Relaxed crystal structures

Mg4ZnSe5 (Cmc21), relaxed in HSE06:
{"group": "Cmc2_1", "cell": {"a": 4.182, "b": 36.327, "c": 6.775}, "sites": [["Mg", "4a", 0, 0.0671, -0.0031], ["Mg", "4a", 0, 0.268, 0], ["Mg", "4a", 0, 0.4651, -0.0004], ["Mg", "4a", 0, 0.6665, -0.0022], ["Zn", "4a", 0, 0.8666, -0.0001], ["Se", "4a", 0, 0.0692, 0.378], ["Se", "4a", 0, 0.2662, 0.38], ["Se", "4a", 0, 0.4676, 0.3793], ["Se", "4a", 0, 0.6644, 0.3808], ["Se", "4a", 0, 0.8665, 0.3662]]}
